Relaxed structures from a DFT study of randomly placed Al atoms on Mo sites in Mo3Al (Pm-3n); 6.2 per 100 lattice sites, or 8% of the Mo sites

They can include metastable forms, forms that only their symmetry keeps from distorting, and reference structures, such as a clean host or a free molecule. Many lattices were held, and may come from another functional. Learned potentials proposed many of the starting structures, and made any amorphous part.

A periodic cell (60 Al and 132 Mo atoms), relaxed in PBEsol with the lattice free:
192
Lattice="-0.0073 -9.8354 -9.8402 0.0114 -9.8341 9.839 -14.7116 0.0031 -0.0141" pbc="T T T"
Al -9.833 -9.838 -9.839
Mo -13.52 -9.842 -7.4
Mo -11.049 -9.835 -7.358
Mo -8.595 -9.839 -7.376
Mo -6.144 -9.839 -7.381
Mo -3.698 -9.833 -7.381
Mo -1.237 -9.826 -7.386
Al -7.384 -7.372 -7.384
Mo -9.811 -12.281 -6.158
Mo -4.906 -12.283 -6.16
Mo -0.013 -12.288 -6.152
Mo -9.863 -7.374 -6.213
Mo -4.936 -7.379 -6.205
Al -0.165 -7.381 -6.122
Al -9.806 -14.746 -4.93
Al -4.91 -14.702 -4.925
Mo -12.264 -13.512 -4.933
Mo -7.354 -13.509 -4.915
Mo -2.46 -13.51 -4.933
Mo -12.269 -11.132 -4.927
Mo -7.366 -11.084 -4.92
Mo -2.449 -11.081 -4.923
Al -9.814 -9.844 -4.916
Al -4.906 -9.821 -4.922
Al -0.003 -9.844 -4.911
Al -12.259 -8.637 -4.932
Mo -7.354 -8.617 -4.932
Mo -2.463 -8.613 -4.929
Al -12.26 -6.146 -4.934
Mo -7.349 -6.131 -4.928
Mo -2.457 -6.137 -4.929
Al -14.708 -4.917 -4.927
Al -9.815 -4.923 -4.911
Al -4.903 -4.93 -4.92
Mo -9.798 -12.293 -3.701
Mo -4.907 -12.283 -3.706
Mo -0.008 -12.292 -3.689
Al -9.653 -7.378 -3.684
Al -4.882 -7.366 -3.696
Mo -14.639 -7.371 -3.63
Mo -13.484 -14.756 -2.497
Mo -11.026 -14.757 -2.479
Mo -8.589 -14.751 -2.466
Mo -6.13 -14.759 -2.458
Mo -3.685 -14.765 -2.459
Mo -1.227 -14.768 -2.479
Al -12.257 -12.305 -2.459
Al -7.351 -12.299 -2.454
Al -2.455 -12.301 -2.467
Mo -13.467 -9.838 -2.498
Mo -1.22 -9.838 -2.46
Al -2.438 -7.374 -2.466
Mo -13.472 -4.914 -2.495
Mo -3.663 -4.922 -2.459
Mo -1.215 -4.916 -2.467
Al -7.346 -17.205 -2.447
Mo -11.022 -9.855 -2.433
Mo -8.576 -9.826 -2.439
Mo -6.117 -9.817 -2.441
Mo -3.658 -9.825 -2.449
Al -12.217 -7.379 -2.393
Al -7.324 -7.367 -2.445
Mo -11.015 -4.889 -2.442
Mo -8.575 -4.916 -2.443
Mo -6.121 -4.916 -2.448
Mo -9.819 -17.211 -1.252
Al -0.007 -17.209 -1.275
Mo -4.906 -12.305 -1.259
Mo -4.902 -17.213 -1.182
Mo -9.788 -12.31 -1.242
Mo 0.001 -12.289 -1.232
Mo -14.692 -7.376 -1.229
Mo -9.801 -7.378 -1.176
Mo -4.895 -7.383 -1.179
Mo -14.708 -2.46 -1.24
Mo -9.811 -2.456 -1.229
Mo -4.9 -2.453 -1.241
Mo -7.366 -18.459 -0.001
Mo -12.278 -18.441 -0.032
Mo -2.437 -18.446 -0.012
Mo -12.275 -15.985 -0.028
Mo -7.368 -15.989 -0.001
Mo -2.435 -15.976 -0.013
Al -9.82 -14.76 0.004
Al -4.897 -14.755 0.003
Al -0.001 -14.712 -0.025
Mo -7.352 -13.59 -0.006
Mo -12.258 -13.512 0.005
Mo -2.454 -13.515 -0.003
Mo -12.24 -11.068 -0.007
Al -7.348 -11.066 -0.003
Mo -2.435 -11.068 -0.008
Al -4.91 -9.853 0.004
Al -14.689 -9.834 -0.022
Al -9.783 -9.835 0.012
Mo -12.249 -8.607 0.019
Mo -2.423 -8.6 -0.004
Mo -7.35 -8.541 -0.013
Mo -12.263 -6.141 0.007
Mo -7.356 -6.125 -0.014
Mo -2.419 -6.135 -0.011
Al -14.697 -4.91 -0.021
Al -9.805 -4.916 0.011
Al -4.894 -4.904 -0.006
Mo -12.252 -3.681 -0.025
Mo -7.355 -3.67 -0.007
Mo -2.449 -3.683 -0.008
Mo -12.27 -1.237 -0.016
Mo -7.361 -1.225 -0.008
Mo -2.456 -1.242 -0.011
Al -4.905 -0.004 0.002
Al -0.012 -0.04 -0.022
Mo -4.895 -7.382 1.145
Mo -9.817 -17.217 1.205
Mo -4.917 -17.211 1.22
Al -0.01 -17.21 1.22
Mo -14.705 -12.29 1.205
Mo -9.804 -12.308 1.222
Mo -4.932 -12.305 1.224
Mo -14.704 -7.367 1.211
Mo -9.805 -7.376 1.236
Mo -9.807 -2.453 1.222
Mo -4.899 -2.457 1.223
Mo -0.005 -2.46 1.227
Al -12.247 -17.218 2.394
Al -2.515 -17.207 2.44
Mo -13.506 -14.753 2.438
Al -7.359 -12.285 2.435
Al -2.439 -12.287 2.444
Al -3.671 -9.905 2.397
Mo -6.178 -9.79 2.441
Al -7.352 -7.351 2.434
Al -2.443 -7.386 2.436
Mo -6.127 -4.916 2.442
Mo -3.672 -4.935 2.443
Mo -1.222 -4.923 2.447
Al -12.258 -2.459 2.438
Al -2.454 -2.46 2.45
Mo -11.035 -14.754 2.488
Mo -1.227 -14.759 2.451
Mo -8.586 -14.748 2.473
Mo -6.131 -14.74 2.465
Mo -3.69 -14.745 2.462
Al -12.258 -12.287 2.464
Mo -13.475 -9.82 2.454
Mo -11.026 -9.816 2.456
Mo -8.565 -9.816 2.458
Mo -1.17 -9.817 2.464
Al -12.253 -7.361 2.457
Mo -13.484 -4.905 2.452
Mo -11.031 -4.911 2.462
Mo -8.583 -4.909 2.452
Al -7.352 -2.461 2.452
Mo -14.701 -12.317 3.666
Mo -9.815 -12.325 3.682
Mo -4.906 -12.303 3.695
Mo -9.782 -7.375 3.696
Mo -0.005 -7.37 3.674
Al -4.955 -7.312 3.662
Mo -12.256 -13.518 4.905
Mo -7.364 -13.495 4.905
Mo -2.427 -13.51 4.907
Mo -7.349 -11.075 4.913
Mo -2.433 -11.077 4.894
Al -12.24 -11.041 4.91
Al -4.901 -9.874 4.908
Al -14.682 -9.835 4.896
Al -9.801 -9.834 4.908
Mo -7.347 -8.594 4.918
Mo -2.424 -8.597 4.903
Mo -12.243 -8.535 4.905
Mo -12.249 -6.14 4.913
Mo -7.341 -6.145 4.913
Mo -2.469 -6.147 4.915
Al -0.002 -4.908 4.907
Mo -14.687 -12.306 6.141
Mo -9.786 -7.374 6.146
Mo -0.027 -7.375 6.069
Mo -9.81 -12.304 6.155
Mo -4.893 -12.3 6.15
Al -4.893 -7.373 6.159
Mo -13.486 -9.811 7.347
Mo -1.226 -9.811 7.347
Al -12.269 -7.368 7.343
Al -12.25 -12.277 7.352
Al -7.346 -12.287 7.367
Al -2.44 -12.281 7.367
Mo -11.013 -9.817 7.352
Mo -8.573 -9.826 7.372
Mo -6.124 -9.824 7.384
Mo -3.677 -9.822 7.378
Al -2.459 -7.373 7.375

A periodic cell (60 Al and 132 Mo atoms), relaxed in PBEsol with the lattice free:
192
Lattice="4.9126 -9.8178 4.9175 14.7382 4.9091 -0.0003 -0.0021 4.9143 14.765" pbc="T T T"
Al 0.005 -0.011 0.005
Mo 14.732 2.444 1.232
Mo 9.834 2.484 1.153
Al 7.388 -2.442 2.441
Mo 8.591 0.017 2.447
Mo 11.055 -0.013 2.443
Al 2.449 -2.461 2.475
Mo 1.239 -0.001 2.467
Mo 3.673 -0.005 2.47
Mo 6.13 0.012 2.452
Mo 13.521 -0.007 2.463
Mo 15.963 0.001 2.467
Al 12.28 2.424 2.464
Al 7.366 2.474 2.455
Mo 13.524 4.888 2.475
Mo 4.93 -2.467 3.627
Mo 14.746 -2.456 3.679
Al 9.818 -2.45 3.665
Al 9.879 2.416 3.685
Mo 14.731 2.44 3.683
Mo 4.919 2.451 3.686
Al 17.138 -1.233 4.835
Mo 7.358 -8.601 4.923
Mo 7.353 -6.162 4.909
Mo 12.266 -6.148 4.931
Al 4.914 -4.895 4.918
Al 9.81 -4.936 4.911
Al 14.751 -4.896 4.913
Mo 7.353 -3.678 4.897
Mo 12.27 -3.669 4.917
Mo 17.23 -3.73 4.93
Mo 2.461 -3.638 4.946
Mo 2.515 -1.228 4.932
Mo 7.379 -1.224 4.911
Mo 12.283 -1.233 4.913
Al 4.938 0.001 4.901
Al 9.827 0.046 4.933
Al 14.728 0.002 4.934
Mo 12.279 1.24 4.935
Mo 2.463 1.253 4.92
Mo 7.38 1.262 4.928
Mo 7.35 3.693 4.943
Mo 12.265 3.679 4.936
Al 14.74 4.896 4.93
Mo 9.82 -7.359 6.139
Mo 4.911 2.449 6.141
Mo 14.711 2.429 6.139
Mo 4.902 -7.394 6.203
Mo 14.714 -2.473 6.151
Al 4.97 -2.399 6.154
Al 9.83 -2.449 6.177
Mo 9.815 2.468 6.211
Al 13.515 -4.838 7.329
Al 7.365 -7.357 7.372
Mo 16.032 -4.972 7.367
Mo 6.188 -4.868 7.383
Mo 8.6 -4.905 7.387
Mo 11.003 -4.907 7.388
Al 12.254 -2.463 7.396
Al 17.162 -2.515 7.373
Al 2.463 -2.398 7.402
Al 7.383 -2.448 7.398
Al 1.225 0.022 7.378
Mo 3.752 0 7.365
Mo 6.14 -0.002 7.397
Mo 8.591 -0.013 7.395
Mo 11.042 -0.015 7.391
Mo 13.439 -0.006 7.375
Al 15.942 0.072 7.412
Al 2.462 2.454 7.379
Al 7.359 2.455 7.391
Al 12.265 2.455 7.399
Mo 8.575 4.926 7.385
Mo 11.043 4.923 7.375
Mo 13.437 4.909 7.385
Al 3.692 -4.883 7.464
Mo 4.895 -7.361 8.593
Mo 14.735 -2.439 8.618
Mo 4.903 2.456 8.609
Mo 9.815 2.458 8.616
Mo 14.727 2.456 8.617
Mo 14.727 7.346 8.615
Mo 4.915 -2.491 8.682
Mo 9.829 -2.445 8.69
Mo 7.365 -6.133 9.834
Al 4.927 -4.932 9.849
Al 9.818 -4.915 9.847
Al 14.742 -4.904 9.838
Mo 7.37 -3.677 9.838
Mo 12.286 -3.669 9.843
Mo 17.195 -3.679 9.844
Mo 7.368 -1.22 9.842
Mo 12.283 -1.219 9.843
Mo 17.181 -1.221 9.823
Al 4.916 0 9.842
Al 14.72 0.003 9.828
Mo 2.459 1.221 9.827
Mo 2.459 3.681 9.844
Mo 7.372 3.686 9.841
Al 4.924 4.902 9.841
Al 9.826 4.922 9.835
Al 14.73 4.912 9.822
Mo 2.468 -1.209 9.861
Al 9.823 0.01 9.855
Mo 7.37 1.232 9.852
Mo 12.268 1.237 9.853
Mo 17.203 1.238 9.866
Mo 12.272 3.686 9.851
Mo 12.285 6.145 9.85
Mo 14.723 2.456 11.031
Mo 4.901 -7.379 11.08
Mo 4.913 -2.463 11.058
Mo 9.827 -2.457 11.078
Mo 14.733 -2.448 11.092
Mo 4.909 2.459 11.071
Mo 9.825 2.467 11.073
Mo 14.739 7.358 11.092
Mo 6.14 -4.913 12.291
Mo 8.601 -4.905 12.3
Mo 11.057 -4.897 12.295
Al 7.368 -2.457 12.307
Al 12.28 -2.439 12.308
Al 17.186 -2.441 12.301
Mo 3.679 -0.006 12.294
Mo 6.13 0.014 12.302
Mo 8.599 0.015 12.31
Mo 11.051 0.012 12.312
Mo 13.505 0.018 12.284
Mo 15.97 0.016 12.279
Mo 18.43 -0.002 12.289
Al 2.452 2.453 12.305
Al 7.367 2.467 12.301
Al 12.291 2.465 12.309
Al 17.179 2.457 12.306
Mo 3.69 4.919 12.304
Mo 6.136 4.912 12.308
Mo 8.595 4.923 12.299
Mo 11.043 4.914 12.301
Mo 13.502 4.909 12.281
Mo 15.967 4.899 12.278
Al 12.286 7.372 12.315
Mo 4.907 -2.462 13.531
Mo 9.815 -2.467 13.543
Mo 14.736 -2.435 13.533
Mo 4.901 2.457 13.516
Mo 9.835 2.456 13.517
Al 14.735 2.464 13.538
Mo 9.83 7.373 13.518
Mo 14.741 7.36 13.537
Al 4.91 -4.928 14.746
Al 4.922 0.01 14.739
Mo 7.38 -3.752 14.763
Mo 12.274 -3.672 14.766
Al 7.374 -1.227 14.755
Mo 12.279 -1.227 14.768
Mo 17.186 -1.234 14.762
Al 9.811 0.008 14.757
Al 14.737 0.018 14.76
Mo 2.458 1.234 14.768
Mo 12.29 1.221 14.778
Mo 17.184 1.224 14.773
Mo 7.358 1.295 14.762
Mo 2.455 3.663 14.773
Mo 7.363 3.7 14.764
Mo 12.3 3.695 14.775
Mo 17.181 3.69 14.78
Al 4.9 4.905 14.767
Al 9.821 4.92 14.752
Al 14.742 4.905 14.762
Mo 12.285 6.133 14.768
Mo 7.352 6.15 14.766
Mo 12.284 8.585 14.775
Mo 4.913 -2.461 15.915
Mo 9.841 2.47 15.918
Mo 9.814 -2.455 16.004
Mo 14.735 -2.441 15.981
Mo 4.907 2.447 15.994
Mo 14.748 2.461 16.056
Mo 6.147 -4.916 17.217
Al 7.364 -2.454 17.192
Al 12.274 -2.441 17.228
Mo 3.689 0.01 17.186
Mo 6.133 0.009 17.189
Mo 8.612 0.025 17.204
Mo 11.061 0.029 17.217
Mo 13.52 0.003 17.228
Mo 15.964 0.002 17.219
Mo 18.431 0.01 17.204
Al 17.222 2.442 17.21
Al 12.272 2.462 17.218
Al 4.976 -2.506 18.443
Mo 9.811 -2.453 18.462

A periodic cell (60 Al and 132 Mo atoms), relaxed in PBEsol with the lattice free:
192
Lattice="0.006 -9.8443 -9.8187 -0.0059 -9.8326 9.8072 -14.7559 -4.9191 0.0061" pbc="T T T"
Mo -9.83 -12.309 -8.592
Mo -4.908 -12.311 -8.591
Mo -11.06 -14.757 -7.362
Mo -8.602 -14.763 -7.382
Al -12.279 -12.299 -7.358
Al -7.369 -12.305 -7.358
Al -2.466 -12.331 -7.383
Mo -6.163 -9.823 -7.356
Mo -3.762 -9.84 -7.359
Al -1.222 -9.837 -7.355
Mo -13.457 -14.771 -7.347
Mo -14.719 -17.212 -6.14
Mo -14.735 -12.267 -6.128
Mo -9.818 -12.324 -6.14
Mo -4.923 -12.319 -6.145
Mo -2.492 -11.107 -4.96
Mo -12.317 -18.518 -4.927
Al -12.286 -15.988 -4.908
Mo -7.381 -15.928 -4.912
Al -14.735 -14.751 -4.907
Al -9.858 -14.762 -4.912
Al -4.916 -14.76 -4.904
Mo -7.386 -13.591 -4.919
Mo -12.292 -13.463 -4.889
Mo -2.478 -13.524 -4.911
Mo -12.289 -11.065 -4.903
Al -7.377 -11.069 -4.918
Al -9.825 -9.847 -4.902
Al -4.937 -9.829 -4.908
Mo -7.37 -8.551 -4.901
Mo -2.455 -6.079 -4.935
Al -2.5 -8.593 -4.846
Mo -14.734 -17.227 -3.678
Mo -9.832 -17.226 -3.667
Mo -4.933 -17.213 -3.665
Mo -9.82 -12.322 -3.668
Mo -4.921 -12.298 -3.689
Mo -9.838 -7.388 -3.684
Mo -4.895 -7.354 -3.684
Mo -0.002 -7.368 -3.678
Mo -13.518 -19.678 -2.465
Mo -11.068 -19.676 -2.462
Mo -8.611 -19.702 -2.465
Al -12.287 -17.226 -2.476
Al -7.384 -17.22 -2.47
Al -2.455 -17.226 -2.459
Mo -13.516 -14.75 -2.468
Mo -11.059 -14.752 -2.463
Mo -3.679 -14.772 -2.455
Mo -1.226 -14.77 -2.464
Al -7.365 -12.308 -2.47
Al -2.442 -12.29 -2.482
Mo -8.606 -9.818 -2.465
Mo -6.159 -9.814 -2.465
Mo -3.687 -9.839 -2.481
Mo -1.233 -9.847 -2.483
Al -2.45 -7.366 -2.457
Mo -1.213 -4.916 -2.451
Mo -8.603 -14.755 -2.445
Mo -6.147 -14.772 -2.439
Al -12.288 -12.294 -2.441
Mo -13.506 -9.837 -2.443
Mo -11.071 -9.841 -2.448
Al -12.291 -7.38 -2.445
Al -7.377 -7.355 -2.45
Al -6.147 -4.922 -2.447
Mo -3.618 -4.915 -2.444
Mo -4.885 -12.275 -1.287
Mo -14.733 -22.149 -1.237
Mo -14.748 -17.206 -1.231
Mo -9.838 -17.221 -1.21
Mo -4.929 -17.215 -1.225
Mo -9.819 -12.297 -1.224
Mo -9.828 -7.388 -1.235
Mo -4.905 -7.372 -1.23
Mo -0.002 -7.378 -1.232
Mo -0.006 -2.481 -1.239
Al -2.397 -13.522 -0.067
Mo -2.463 -11.001 -0.062
Al -2.517 -1.241 -0.061
Mo -12.298 -23.368 -0.008
Mo -12.298 -20.908 0.001
Mo -7.379 -20.895 -0.001
Al -9.84 -19.68 -0.003
Al -4.924 -19.666 -0.014
Mo -12.304 -18.452 -0.012
Mo -7.377 -18.447 -0.003
Mo -2.464 -18.396 0.031
Mo -12.298 -15.996 -0.012
Mo -7.379 -15.996 -0.012
Mo -2.465 -16.04 0.006
Al -14.749 -14.757 -0.009
Al -9.837 -14.759 0.002
Al -4.908 -14.761 -0.011
Al 0 -14.778 -0.02
Mo -12.288 -13.543 0.004
Mo -7.359 -13.536 -0.011
Mo -12.299 -11.08 0.012
Mo -7.372 -11.073 -0.034
Al -9.826 -9.841 0.009
Al -4.942 -9.835 -0.014
Mo -12.315 -8.603 0.02
Mo -7.381 -8.605 -0.016
Mo -2.453 -8.63 -0.001
Mo -12.297 -6.154 0.01
Mo -7.388 -6.159 -0.003
Mo -2.48 -6.149 0.005
Al -14.746 -4.927 0.018
Al -9.848 -4.922 0.005
Al -4.921 -4.928 -0.016
Al 0 -4.946 -0.001
Mo -2.454 -3.755 0.031
Mo -7.387 -3.68 0.004
Mo -14.743 -22.154 1.227
Mo -9.841 -17.217 1.226
Mo -4.924 -17.202 1.221
Mo -14.737 -12.296 1.215
Mo -9.822 -12.296 1.22
Al -5.017 -12.296 1.222
Mo -0.016 -12.297 1.211
Mo -14.72 -7.45 1.219
Mo -9.825 -7.381 1.2
Mo -4.931 -7.392 1.223
Mo -13.523 -19.682 2.445
Al -12.309 -17.212 2.444
Al -7.38 -17.201 2.446
Mo -11.061 -14.753 2.447
Mo -1.224 -14.751 2.42
Mo -13.53 -14.749 2.45
Al -2.462 -12.271 2.436
Mo -13.521 -9.815 2.433
Al -11.046 -9.841 2.45
Mo -1.17 -9.836 2.449
Mo -6.152 -4.923 2.426
Al -1.249 -4.939 2.447
Mo -11.077 -19.666 2.458
Mo -8.628 -19.656 2.457
Al -2.457 -17.202 2.469
Mo -8.619 -14.755 2.465
Mo -3.693 -14.776 2.464
Mo -6.154 -14.745 2.469
Al -12.299 -12.282 2.453
Al -7.385 -12.318 2.457
Mo -6.224 -9.863 2.466
Mo -8.538 -9.846 2.468
Al -3.69 -9.774 2.514
Al -12.268 -7.394 2.475
Al -7.375 -7.36 2.465
Al -2.462 -7.38 2.457
Mo -3.758 -4.926 2.461
Mo -9.851 -17.218 3.678
Mo -4.9 -17.19 3.659
Mo -14.747 -12.282 3.692
Mo -9.839 -12.3 3.692
Mo -4.916 -12.289 3.732
Mo -0.01 -12.292 3.676
Mo -9.804 -7.392 3.68
Mo -4.951 -7.37 3.687
Al -14.751 -19.662 4.904
Mo -12.292 -18.433 4.9
Mo -12.303 -15.983 4.908
Mo -7.389 -15.995 4.911
Al -9.849 -14.758 4.906
Al -4.918 -14.741 4.925
Mo -12.306 -13.544 4.899
Mo -7.391 -13.512 4.913
Mo -2.448 -13.515 4.889
Mo -12.313 -11.073 4.901
Mo -7.387 -11.132 4.932
Mo -2.455 -11.054 4.896
Al -9.82 -9.842 4.903
Al -4.947 -9.83 4.908
Al -0.003 -9.833 4.91
Al -7.377 -8.608 4.918
Mo -2.457 -8.613 4.913
Mo -2.475 -6.154 4.896
Al -0.022 -4.916 4.884
Mo -14.757 -17.213 6.126
Mo -14.754 -12.29 6.143
Mo -9.848 -12.287 6.14
Mo -4.906 -12.283 6.131
Mo -13.539 -14.753 7.371
Mo -11.084 -14.757 7.355
Mo -8.681 -14.754 7.36
Al -12.291 -12.293 7.357
Al -7.388 -12.318 7.378
Al -2.456 -12.303 7.355
Mo -6.162 -9.856 7.357
Mo -3.695 -9.828 7.359
Mo -1.235 -9.827 7.371
Mo -9.843 -12.293 8.592
Mo -4.904 -12.319 8.592
